Relaxed point defects in DyCoSi3 (I4mm)

Each is one defect in a periodic cell, named by the atoms that it adds and removes. Nearby atoms may have rearranged, and its site needn't be the most stable one. Unless it was free, the lattice is the bulk crystal's, which may come from another functional.

One interstitial H atom (Co2Dy2HSi6), relaxed in r2SCAN with the lattice free:
11
Lattice="0.0661 -0.0013 -9.4754 -1.9247 2.0467 -14.1988 4.0353 4.0852 -0.0274" pbc="T T T"
Si -1.845 2.033 -19.656
Si 0.079 2.026 -16.443
Si 0.155 4.096 -15.005
Dy 2.116 6.076 -14.251
Si 0.132 2.031 -11.784
Si 2.095 4.097 -11.783
H 0.874 2.052 -8.997
Co 2.025 2.045 -8.021
Si 2.165 4.096 -7.074
Dy 2.047 2.093 -4.788
Co 4.047 4.079 -3.281
